Relaxed structures: Pnnm CaCl2(110) on P4/nmm CaHBr(001)

2 cells of CaCl2(110) on 5 of CaHBr(001), with [1-10] along [120]; the film is strained by +3.6% and −4.2% in the plane and −0.6% along its normal. The learned potential PET-MAD placed the film on the substrate, for up to three pairs of terminations. DFT then relaxed up to 6 Å on each side of the interface, with the rest of the substrate held and the rest of the film rigid, and the same atoms of each slab alone.

The interface (30 Br, 50 Ca, 40 Cl and 30 H atoms), relaxed in r2SCAN+rVV10:
150
Lattice="3.8405 7.681 0 -7.681 3.8405 0 0 0 57.6" pbc="T T F"
Br -5.762 3.845 6.916
Br -1.922 3.845 6.916
Br 1.919 3.845 6.916
Br -1.922 7.685 6.916
Br 1.919 7.685 6.916
Ca -3.842 1.923 8.273
Ca -0.001 1.923 8.273
Ca -3.842 5.763 8.273
Ca -0.001 5.763 8.273
Ca -3.842 9.604 8.273
H -0.001 0.002 9.56
H -1.927 1.922 9.559
H -3.841 3.843 9.56
H -0.001 3.843 9.56
H -5.767 5.762 9.559
H -1.927 5.762 9.559
H 1.914 5.762 9.559
H -3.841 7.683 9.56
H -0.001 7.683 9.56
H -1.927 9.603 9.559
Ca -5.767 3.843 10.854
Ca -1.926 3.843 10.854
Ca 1.914 3.843 10.854
Ca -1.926 7.683 10.854
Ca 1.914 7.683 10.854
Br -3.841 1.92 12.154
Br 0 1.92 12.154
Br -3.84 5.761 12.154
Br 0 5.761 12.154
Br -3.841 9.601 12.154
Br -5.761 3.84 14.825
Br -1.92 3.841 14.825
Br 1.92 3.841 14.825
Br -1.92 7.681 14.825
Br 1.92 7.681 14.825
Ca -3.841 1.92 16.137
Ca 0 1.92 16.137
Ca -3.84 5.761 16.137
Ca 0 5.761 16.137
Ca -3.841 9.601 16.137
H 0 0 17.429
H -1.92 1.92 17.429
H -3.841 3.84 17.429
H 0 3.84 17.429
H -5.761 5.761 17.429
H -1.92 5.761 17.429
H 1.92 5.761 17.429
H -3.841 7.681 17.429
H 0 7.681 17.429
H -1.92 9.601 17.429
Ca -5.761 3.84 18.722
Ca -1.92 3.841 18.722
Ca 1.92 3.841 18.722
Ca -1.92 7.681 18.722
Ca 1.92 7.681 18.722
Br -3.841 1.92 20.034
Br 0 1.92 20.034
Br -3.84 5.761 20.034
Br 0 5.761 20.034
Br -3.841 9.601 20.034
Br -5.761 3.84 22.705
Br -1.92 3.841 22.705
Br 1.92 3.841 22.705
Br -1.92 7.681 22.705
Br 1.92 7.681 22.705
Ca -3.842 1.927 24.041
Ca 0.002 1.902 24.042
Ca -3.849 5.751 23.99
Ca 0.005 5.769 23.972
Ca -3.836 9.619 24.027
H -1.921 1.911 25.288
H -3.857 3.871 25.333
H -0.006 3.866 25.264
H -5.741 5.74 25.313
H -1.915 5.764 25.291
H 1.9 5.773 25.294
H -3.837 7.67 25.256
H 0.013 7.653 25.309
H -1.921 9.624 25.311
H -3.831 11.513 25.338
Ca 1.918 3.84 26.512
Ca -1.916 3.85 26.541
Ca -1.924 7.688 26.527
Ca 1.94 7.66 26.647
Ca -5.773 3.853 26.729
Br -0.013 1.995 27.818
Br 0.031 9.577 27.782
Br -3.883 9.509 27.862
Br -0.028 5.688 27.972
Br -3.788 5.897 27.951
Cl -5.595 3.71 29.801
Cl 1.756 7.838 30.017
Cl -2.18 4.379 30.855
Ca -3.719 2.161 31.129
Cl 1.056 2.831 31.136
Ca 0.416 5.522 31.227
Ca -3.925 6.474 31.331
Cl -1.413 7.615 31.272
Ca -7.548 4.093 31.594
Cl -4.535 9.183 31.722
Cl -1.791 1.521 33.071
Cl -5.263 3.545 33.061
Cl 0.122 5.058 33.941
Cl -3.802 6.673 34.036
Cl -0.565 8.422 35.41
Cl -4.406 10.342 35.41
Ca -1.748 1.257 35.73
Ca -5.588 3.178 35.73
Ca -1.744 6.056 35.73
Ca -5.585 7.976 35.73
Cl -2.93 3.693 36.053
Cl -6.77 5.614 36.053
Cl 0.273 5.286 37.47
Cl -3.568 7.206 37.47
Cl 1.915 8.582 38.441
Cl -1.925 10.502 38.441
Cl -2.567 4.419 39.86
Cl -6.407 6.34 39.86
Ca -3.746 2.054 40.181
Ca -7.586 3.974 40.181
Ca 0.092 4.936 40.181
Ca -3.749 6.856 40.181
Cl -1.091 7.372 40.504
Cl -4.931 9.292 40.504
Cl -1.728 1.283 41.921
Cl -5.569 3.204 41.921
Cl -0.086 4.58 42.892
Cl -3.927 6.5 42.892
Cl -0.728 8.098 44.311
Cl -4.568 10.018 44.311
Ca -1.907 5.732 44.632
Ca -5.747 7.652 44.632
Ca 1.931 8.614 44.632
Ca -1.91 10.534 44.632
Cl -3.092 3.369 44.955
Cl -6.932 5.289 44.955
Cl 0.201 5.149 46.306
Cl -3.639 7.069 46.306
Cl 1.758 8.263 47.355
Cl -2.083 10.184 47.355
Cl -2.578 4.395 48.493
Cl -6.419 6.315 48.493
Ca 0.059 4.875 48.951
Ca -3.781 6.795 48.951
Ca -3.773 2.005 49.134
Ca -7.613 3.925 49.134
Cl -1.157 7.24 49.721
Cl -4.997 9.16 49.721
Cl -1.595 1.557 50.663
Cl -5.436 3.477 50.663

The strained slab of Pnnm CaCl2(110) alone (20 Ca and 40 Cl atoms), relaxed in r2SCAN+rVV10:
60
Lattice="3.8405 7.681 0 -7.681 3.8405 0 0 0 34.56" pbc="T T F"
Cl -5.695 2.939 6.75
Cl 1.448 7.627 7.065
Cl 1.102 2.672 7.867
Cl -2.312 4.381 7.868
Ca -3.777 2.021 8.381
Ca -7.586 3.923 8.376
Ca 0.314 5.367 8.47
Ca -3.952 6.438 8.671
Cl -1.4 7.468 9.002
Cl -4.656 9.095 9.002
Cl -1.652 1.429 10.135
Cl -5.34 3.663 10.108
Cl 0.061 4.854 11.14
Cl -3.875 6.583 11.312
Cl -0.537 8.466 12.556
Cl -4.377 10.386 12.556
Ca -1.719 1.301 12.877
Ca -5.559 3.221 12.877
Ca -1.716 6.1 12.876
Ca -5.556 8.02 12.876
Cl -2.901 3.737 13.2
Cl -6.741 5.657 13.2
Cl 0.302 5.33 14.616
Cl -3.539 7.25 14.616
Cl 1.944 8.626 15.588
Cl -1.896 10.546 15.588
Cl -2.538 4.463 17.007
Cl -6.378 6.383 17.007
Ca -3.717 2.097 17.327
Ca -7.558 4.017 17.327
Ca 0.12 4.979 17.328
Ca -3.72 6.899 17.328
Cl -1.062 7.415 17.65
Cl -4.902 9.335 17.65
Cl -1.7 1.327 19.067
Cl -5.54 3.247 19.067
Cl -0.057 4.623 20.039
Cl -3.898 6.543 20.039
Cl -0.699 8.141 21.458
Cl -4.539 10.062 21.458
Ca -1.881 0.976 21.779
Ca -5.722 2.897 21.779
Ca -1.878 5.775 21.778
Ca -5.718 7.696 21.778
Cl -3.063 3.412 22.101
Cl -6.904 5.333 22.101
Cl 0.23 5.192 23.452
Cl -3.611 7.112 23.452
Cl 1.787 8.307 24.501
Cl -2.054 10.227 24.501
Cl -2.55 4.438 25.64
Cl -6.39 6.359 25.64
Ca 0.088 4.918 26.098
Ca -3.752 6.838 26.098
Ca -3.744 2.048 26.28
Ca -7.584 3.968 26.28
Cl -1.128 7.284 26.867
Cl -4.968 9.204 26.867
Cl -1.567 1.601 27.81
Cl -5.407 3.521 27.81
